Relaxed surfaces of GeSiRu2 (Pmma)

Miller indices refer to the conventional cell with roughly a = 4.2 Å, b = 3.0 Å, c = 8.4 Å. A slab's termination, or an adsorbate's site, needn't be the most stable one. Unless it was free, the lattice is the bulk crystal's, which may come from another functional.

A (001) slab (4 Ge, 8 Ru and 4 Si atoms), relaxed in r2SCAN:
16
Lattice="2.961 0 0 0 4.1975 0 0 0 29.0276" pbc="T T F"
Ge 0 3.148 7.056
Ru 1.481 1.049 7.388
Si 0 1.049 9.302
Ru 1.481 3.148 9.391
Ru 1.481 1.049 11.349
Si 0 3.148 11.33
Ge 0 1.049 13.443
Ru 1.481 3.148 13.415
Ru 1.481 1.049 15.612
Ge 0 3.148 15.585
Si 0 1.049 17.698
Ru 1.481 3.148 17.679
Ru 1.481 1.049 19.637
Si 0 3.148 19.725
Ru 1.481 3.148 21.64
Ge 0 1.049 21.972
